Relaxed structures from a DFT study of the aqueous cleavage of the Ge-O bond of Ge(GeH3)3-OH (a cluster model of germanium) by H2O2 (keeping its O-O bond); 3 further explicit waters

They can include metastable forms and fragments. Learned potentials proposed many of the starting structures.

The reactants' complex (4 Ge, 18 H and 6 O atoms, singlet), relaxed in B3LYP-D4 in a continuum of water:
28
pbc="F F F"
Ge 1.426 -2.268 -1.57
Ge 1.4 0.073 -0.883
Ge 1.485 1.668 -2.734
Ge 2.909 0.62 0.962
O -0.305 0.212 -0.151
O -1.555 -0.145 2.777
O -0.647 -1.099 2.187
O -0.747 2.273 1.617
O -3.736 -0.893 1.436
O -2.581 -0.916 -1.04
H 1.228 -3.178 -0.34
H 0.285 -2.534 -2.573
H 2.771 -2.613 -2.237
H 1.253 3.102 -2.215
H 2.863 1.606 -3.422
H 0.394 1.336 -3.774
H 4.357 0.768 0.454
H 2.869 -0.482 2.04
H 2.469 1.952 1.605
H -3.386 -0.918 0.507
H -0.454 -0.687 1.298
H -0.449 1.079 0.298
H 0.143 2.484 1.939
H -1.039 1.51 2.168
H -4.456 -0.244 1.42
H -2.427 -0.383 2.343
H -1.714 -0.505 -0.786
H -2.358 -1.815 -1.325

The products' complex (4 Ge, 18 H and 6 O atoms, singlet), relaxed in B3LYP-D4 in a continuum of water:
28
pbc="F F F"
Ge 1.962 1.16 2.514
Ge 0.263 0.015 1.18
Ge 0.756 -2.326 0.671
Ge -2.031 0.41 1.933
O -1.212 -1.925 -2.959
O 1.506 0.936 -1.117
O 0.214 0.958 -0.462
O -0.1 3.663 0.124
O -2.028 0.482 -1.968
O 1.405 -1.167 -2.761
H 1.644 2.668 2.576
H 3.366 0.964 1.912
H 1.946 0.584 3.943
H 0.787 -3.1 2.004
H 2.124 -2.471 -0.022
H -0.34 -2.924 -0.231
H -3.035 -0.216 0.946
H -2.21 -0.245 3.316
H -2.304 1.921 2.046
H -1.355 -2.588 -2.267
H 1.434 0.139 -1.724
H -1.598 -1.089 -2.592
H -0.007 2.712 -0.108
H 0.382 3.745 0.961
H -1.208 0.689 -1.459
H -2.716 0.388 -1.29
H 1.883 -1.887 -2.32
H 0.473 -1.495 -2.847

An intermediate (4 Ge, 18 H and 6 O atoms, singlet), relaxed in B3LYP-D4 in a continuum of water:
28
pbc="F F F"
Ge -1.166 -2.023 0.037
Ge -0.804 0.384 0.392
Ge 1.142 1.844 0.071
Ge -2.862 1.595 0.915
O -0.175 0.128 2.303
O -1.48 1.688 -2.321
O -1.19 0.386 -1.735
O 1.17 -0.52 -2.438
O 2.286 -1.767 -0.546
O 1.963 -1.254 1.851
H -0.484 -2.863 1.139
H -0.689 -2.559 -1.329
H -2.687 -2.297 0.126
H 1.124 2.948 1.153
H 2.498 1.118 0.168
H 1.106 2.555 -1.304
H -3.954 1.368 -0.153
H -3.427 1.115 2.273
H -2.63 3.119 1.033
H -0.814 -0.392 2.814
H -0.623 2.15 -2.283
H 0.252 -0.141 -2.237
H 2.015 -2.694 -0.663
H 1.714 0.232 -2.716
H 1.786 -1.2 -1.274
H 2.096 -1.491 0.487
H 1.121 -0.718 2.086
H 2.712 -0.715 2.15

A reactant or product on its own (4 Ge, 10 H and 2 O atoms, singlet), relaxed in B3LYP-D4 in a continuum of water:
16
pbc="F F F"
O -1.864 1.938 0.599
O -1.672 0.537 0.937
Ge -0.136 -0.111 0.057
Ge 1.736 1.223 0.896
Ge -0.555 0.143 -2.34
Ge -0.15 -2.427 0.84
H -1.461 2.394 1.361
H 1.669 2.668 0.363
H 3.059 0.583 0.427
H 1.712 1.254 2.437
H -0.577 1.63 -2.743
H 0.568 -0.566 -3.123
H -1.907 -0.499 -2.71
H 1.059 -3.155 0.222
H -0.038 -2.476 2.376
H -1.445 -3.137 0.401
